Relaxed surfaces of GaCr4B4 (P-4m2)

Miller indices refer to the conventional cell with roughly a = 2.9 Å, c = 18.7 Å. A slab's termination, or an adsorbate's site, needn't be the most stable one. Unless it was free, the lattice is the bulk crystal's, which may come from another functional.

A (001) slab (16 B, 16 Cr and 4 Ga atoms), relaxed in RPBE:
36
Lattice="4.1832 0 0 0 4.1832 0 0 0 31.565" pbc="T T F"
Ga 3.137 1.046 6.994
Ga 1.046 3.137 6.994
Cr 1.046 1.046 8.784
Cr 3.137 3.137 8.784
B 3.137 1.046 9.397
B 1.046 3.137 9.397
B 2.092 0 10.388
B 0 2.092 10.388
Cr 0 0 11.042
Cr 2.092 2.092 11.042
Cr 2.092 0 12.677
Cr 0 2.092 12.677
B 0 0 13.315
B 2.092 2.092 13.315
B 3.137 1.046 14.331
B 1.046 3.137 14.331
Cr 1.046 1.046 14.955
Cr 3.137 3.137 14.955
Cr 3.137 1.046 16.61
Cr 1.046 3.137 16.61
B 1.046 1.046 17.234
B 3.137 3.137 17.234
B 0 0 18.25
B 2.092 2.092 18.25
Cr 2.092 0 18.888
Cr 0 2.092 18.888
Cr 0 0 20.523
Cr 2.092 2.092 20.523
B 2.092 0 21.178
B 0 2.092 21.178
B 1.046 1.046 22.169
B 3.137 3.137 22.169
Cr 3.137 1.046 22.781
Cr 1.046 3.137 22.781
Ga 1.046 1.046 24.571
Ga 3.137 3.137 24.571

A (001) slab with H added as an adsorbate (32 B, 32 Cr, 8 Ga and 1 H atoms), relaxed in RPBE with the first 56 atoms held:
73
Lattice="4.1832 4.1832 0 -4.1832 4.1832 0 0 0 31.565" pbc="T T F"
Ga -1.046 1.046 5.744
Ga -3.137 3.137 5.744
Ga 1.046 3.137 5.744
Ga -1.046 5.229 5.744
Cr 1.046 1.046 7.534
Cr -1.046 3.137 7.534
Cr 3.137 3.137 7.534
Cr 1.046 5.229 7.534
B -1.046 1.046 8.147
B -3.137 3.137 8.147
B 1.046 3.137 8.147
B -1.046 5.229 8.147
B 0 2.092 9.138
B -2.092 4.183 9.138
B 2.092 4.183 9.138
B 0 6.275 9.138
Cr 0 0 9.792
Cr -2.092 2.092 9.792
Cr 2.092 2.092 9.792
Cr 0 4.183 9.792
Cr 0 2.092 11.427
Cr -2.092 4.183 11.427
Cr 2.092 4.183 11.427
Cr 0 6.275 11.427
B 0 0 12.065
B -2.092 2.092 12.065
B 2.092 2.092 12.065
B 0 4.183 12.065
B -1.046 1.046 13.081
B -3.137 3.137 13.081
B 1.046 3.137 13.081
B -1.046 5.229 13.081
Cr 1.046 1.046 13.705
Cr -1.046 3.137 13.705
Cr 3.137 3.137 13.705
Cr 1.046 5.229 13.705
Cr -1.046 1.046 15.36
Cr -3.137 3.137 15.36
Cr 1.046 3.137 15.36
Cr -1.046 5.229 15.36
B 1.046 1.046 15.984
B -1.046 3.137 15.984
B 3.137 3.137 15.984
B 1.046 5.229 15.984
B 0 0 17
B -2.092 2.092 17
B 2.092 2.092 17
B 0 4.183 17
Cr 0 2.092 17.638
Cr -2.092 4.183 17.638
Cr 2.092 4.183 17.638
Cr 0 6.275 17.638
Cr 0 0 19.273
Cr -2.092 2.092 19.273
Cr 2.092 2.092 19.273
Cr 0 4.183 19.273
B 0.001 2.09 19.923
B -2.093 4.185 19.923
B 2.087 4.188 19.93
B 0.005 6.27 19.93
B 1.046 1.046 20.904
B -1.046 3.137 20.899
B 3.137 3.137 20.891
B 1.046 5.229 20.933
Cr -1.026 1.043 21.543
Cr 1.049 3.118 21.543
Cr -3.141 3.157 21.543
Cr -1.065 5.232 21.543
Ga -1.046 3.137 23.208
Ga 3.137 3.137 23.199
Ga 1.046 1.046 23.385
Ga 1.046 5.229 23.364
H 1.046 1.046 24.958

A (001) slab with H added as an adsorbate (32 B, 32 Cr, 8 Ga and 1 H atoms), relaxed in RPBE with the first 56 atoms held:
73
Lattice="4.1832 4.1832 0 -4.1832 4.1832 0 0 0 31.565" pbc="T T F"
Ga -1.046 1.046 5.744
Ga -3.137 3.137 5.744
Ga 1.046 3.137 5.744
Ga -1.046 5.229 5.744
Cr 1.046 1.046 7.534
Cr -1.046 3.137 7.534
Cr 3.137 3.137 7.534
Cr 1.046 5.229 7.534
B -1.046 1.046 8.147
B -3.137 3.137 8.147
B 1.046 3.137 8.147
B -1.046 5.229 8.147
B 0 2.092 9.138
B -2.092 4.183 9.138
B 2.092 4.183 9.138
B 0 6.275 9.138
Cr 0 0 9.792
Cr -2.092 2.092 9.792
Cr 2.092 2.092 9.792
Cr 0 4.183 9.792
Cr 0 2.092 11.427
Cr -2.092 4.183 11.427
Cr 2.092 4.183 11.427
Cr 0 6.275 11.427
B 0 0 12.065
B -2.092 2.092 12.065
B 2.092 2.092 12.065
B 0 4.183 12.065
B -1.046 1.046 13.081
B -3.137 3.137 13.081
B 1.046 3.137 13.081
B -1.046 5.229 13.081
Cr 1.046 1.046 13.705
Cr -1.046 3.137 13.705
Cr 3.137 3.137 13.705
Cr 1.046 5.229 13.705
Cr -1.046 1.046 15.36
Cr -3.137 3.137 15.36
Cr 1.046 3.137 15.36
Cr -1.046 5.229 15.36
B 1.046 1.046 15.984
B -1.046 3.137 15.984
B 3.137 3.137 15.984
B 1.046 5.229 15.984
B 0 0 17
B -2.092 2.092 17
B 2.092 2.092 17
B 0 4.183 17
Cr 0 2.092 17.638
Cr -2.092 4.183 17.638
Cr 2.092 4.183 17.638
Cr 0 6.275 17.638
Cr 0 0 19.273
Cr -2.092 2.092 19.273
Cr 2.092 2.092 19.273
Cr 0 4.183 19.273
B -0.006 2.085 19.929
B -2.098 4.177 19.929
B 2.098 4.189 19.929
B 0.006 6.282 19.929
B 1.041 1.041 20.919
B -1.052 3.131 20.911
B 3.142 3.142 20.919
B 1.052 5.235 20.911
Cr 1.033 3.15 21.493
Cr -1.033 5.216 21.493
Cr -1.053 1.053 21.577
Cr -3.131 3.131 21.577
Ga 1.098 1.098 23.267
Ga 3.086 3.086 23.267
Ga -0.981 3.202 23.404
Ga 0.981 5.164 23.404
H 0 4.183 24.633

A (001) slab (32 B, 32 Cr and 8 Ga atoms), relaxed in RPBE with the first 56 atoms held:
72
Lattice="4.1832 4.1832 0 -4.1832 4.1832 0 0 0 31.565" pbc="T T F"
Ga -1.046 1.046 5.744
Ga -3.137 3.137 5.744
Ga 1.046 3.137 5.744
Ga -1.046 5.229 5.744
Cr 1.046 1.046 7.534
Cr -1.046 3.137 7.534
Cr 3.137 3.137 7.534
Cr 1.046 5.229 7.534
B -1.046 1.046 8.147
B -3.137 3.137 8.147
B 1.046 3.137 8.147
B -1.046 5.229 8.147
B 0 2.092 9.138
B -2.092 4.183 9.138
B 2.092 4.183 9.138
B 0 6.275 9.138
Cr 0 0 9.792
Cr -2.092 2.092 9.792
Cr 2.092 2.092 9.792
Cr 0 4.183 9.792
Cr 0 2.092 11.427
Cr -2.092 4.183 11.427
Cr 2.092 4.183 11.427
Cr 0 6.275 11.427
B 0 0 12.065
B -2.092 2.092 12.065
B 2.092 2.092 12.065
B 0 4.183 12.065
B -1.046 1.046 13.081
B -3.137 3.137 13.081
B 1.046 3.137 13.081
B -1.046 5.229 13.081
Cr 1.046 1.046 13.705
Cr -1.046 3.137 13.705
Cr 3.137 3.137 13.705
Cr 1.046 5.229 13.705
Cr -1.046 1.046 15.36
Cr -3.137 3.137 15.36
Cr 1.046 3.137 15.36
Cr -1.046 5.229 15.36
B 1.046 1.046 15.984
B -1.046 3.137 15.984
B 3.137 3.137 15.984
B 1.046 5.229 15.984
B 0 0 17
B -2.092 2.092 17
B 2.092 2.092 17
B 0 4.183 17
Cr 0 2.092 17.638
Cr -2.092 4.183 17.638
Cr 2.092 4.183 17.638
Cr 0 6.275 17.638
Cr 0 0 19.273
Cr -2.092 2.092 19.273
Cr 2.092 2.092 19.273
Cr 0 4.183 19.273
B 0 2.091 19.924
B -2.092 4.184 19.924
B 2.092 4.183 19.923
B 0 6.275 19.923
B 1.046 1.046 20.917
B -1.046 3.137 20.915
B 3.137 3.137 20.914
B 1.046 5.229 20.915
Cr -1.046 1.046 21.527
Cr -3.137 3.137 21.527
Cr 1.046 3.138 21.527
Cr -1.046 5.229 21.527
Ga 1.046 1.046 23.326
Ga -1.046 3.137 23.317
Ga 3.137 3.137 23.311
Ga 1.046 5.229 23.324

A (001) slab with S added as an adsorbate (32 B, 32 Cr, 8 Ga and 1 S atoms), relaxed in RPBE with the first 56 atoms held:
73
Lattice="4.1832 4.1832 0 -4.1832 4.1832 0 0 0 31.565" pbc="T T F"
Ga -1.046 1.046 5.744
Ga -3.137 3.137 5.744
Ga 1.046 3.137 5.744
Ga -1.046 5.229 5.744
Cr 1.046 1.046 7.534
Cr -1.046 3.137 7.534
Cr 3.137 3.137 7.534
Cr 1.046 5.229 7.534
B -1.046 1.046 8.147
B -3.137 3.137 8.147
B 1.046 3.137 8.147
B -1.046 5.229 8.147
B 0 2.092 9.138
B -2.092 4.183 9.138
B 2.092 4.183 9.138
B 0 6.275 9.138
Cr 0 0 9.792
Cr -2.092 2.092 9.792
Cr 2.092 2.092 9.792
Cr 0 4.183 9.792
Cr 0 2.092 11.427
Cr -2.092 4.183 11.427
Cr 2.092 4.183 11.427
Cr 0 6.275 11.427
B 0 0 12.065
B -2.092 2.092 12.065
B 2.092 2.092 12.065
B 0 4.183 12.065
B -1.046 1.046 13.081
B -3.137 3.137 13.081
B 1.046 3.137 13.081
B -1.046 5.229 13.081
Cr 1.046 1.046 13.705
Cr -1.046 3.137 13.705
Cr 3.137 3.137 13.705
Cr 1.046 5.229 13.705
Cr -1.046 1.046 15.36
Cr -3.137 3.137 15.36
Cr 1.046 3.137 15.36
Cr -1.046 5.229 15.36
B 1.046 1.046 15.984
B -1.046 3.137 15.984
B 3.137 3.137 15.984
B 1.046 5.229 15.984
B 0 0 17
B -2.092 2.092 17
B 2.092 2.092 17
B 0 4.183 17
Cr 0 2.092 17.638
Cr -2.092 4.183 17.638
Cr 2.092 4.183 17.638
Cr 0 6.275 17.638
Cr 0 0 19.273
Cr -2.092 2.092 19.273
Cr 2.092 2.092 19.273
Cr 0 4.183 19.273
B 0.008 2.096 19.924
B -2.087 4.191 19.924
B 2.087 4.176 19.924
B -0.008 6.271 19.924
B 1.046 1.046 20.905
B -1.037 3.146 20.897
B 3.137 3.137 20.905
B 1.037 5.22 20.897
Cr -1.043 1.043 21.51
Cr -3.14 3.14 21.51
Cr 1.06 3.123 21.597
Cr -1.06 5.243 21.597
Ga -1.068 3.115 23.205
Ga 1.068 5.251 23.205
Ga 1.036 1.036 23.34
Ga 3.147 3.147 23.34
S 0 0 25.147

A (001) slab with S added as an adsorbate (32 B, 32 Cr, 8 Ga and 1 S atoms), relaxed in RPBE with the first 56 atoms held:
73
Lattice="4.1832 4.1832 0 -4.1832 4.1832 0 0 0 31.565" pbc="T T F"
Ga -1.046 1.046 5.744
Ga -3.137 3.137 5.744
Ga 1.046 3.137 5.744
Ga -1.046 5.229 5.744
Cr 1.046 1.046 7.534
Cr -1.046 3.137 7.534
Cr 3.137 3.137 7.534
Cr 1.046 5.229 7.534
B -1.046 1.046 8.147
B -3.137 3.137 8.147
B 1.046 3.137 8.147
B -1.046 5.229 8.147
B 0 2.092 9.138
B -2.092 4.183 9.138
B 2.092 4.183 9.138
B 0 6.275 9.138
Cr 0 0 9.792
Cr -2.092 2.092 9.792
Cr 2.092 2.092 9.792
Cr 0 4.183 9.792
Cr 0 2.092 11.427
Cr -2.092 4.183 11.427
Cr 2.092 4.183 11.427
Cr 0 6.275 11.427
B 0 0 12.065
B -2.092 2.092 12.065
B 2.092 2.092 12.065
B 0 4.183 12.065
B -1.046 1.046 13.081
B -3.137 3.137 13.081
B 1.046 3.137 13.081
B -1.046 5.229 13.081
Cr 1.046 1.046 13.705
Cr -1.046 3.137 13.705
Cr 3.137 3.137 13.705
Cr 1.046 5.229 13.705
Cr -1.046 1.046 15.36
Cr -3.137 3.137 15.36
Cr 1.046 3.137 15.36
Cr -1.046 5.229 15.36
B 1.046 1.046 15.984
B -1.046 3.137 15.984
B 3.137 3.137 15.984
B 1.046 5.229 15.984
B 0 0 17
B -2.092 2.092 17
B 2.092 2.092 17
B 0 4.183 17
Cr 0 2.092 17.638
Cr -2.092 4.183 17.638
Cr 2.092 4.183 17.638
Cr 0 6.275 17.638
Cr 0 0 19.273
Cr -2.092 2.092 19.273
Cr 2.092 2.092 19.273
Cr 0 4.183 19.273
B -0.004 2.088 19.939
B -2.097 4.178 19.912
B 2.095 4.187 19.939
B 0.006 6.281 19.912
B 1.04 1.043 20.911
B -1.049 3.132 20.911
B 3.14 3.143 20.911
B 1.051 5.232 20.911
Cr -3.137 3.137 21.546
Cr 1.046 3.137 21.549
Cr -1.046 5.229 21.454
Cr -1.046 1.046 21.599
Ga -1.044 3.289 23.261
Ga -2.986 5.231 23.261
Ga 0.894 5.227 23.261
Ga -1.047 7.169 23.261
S -1.046 1.046 24.307
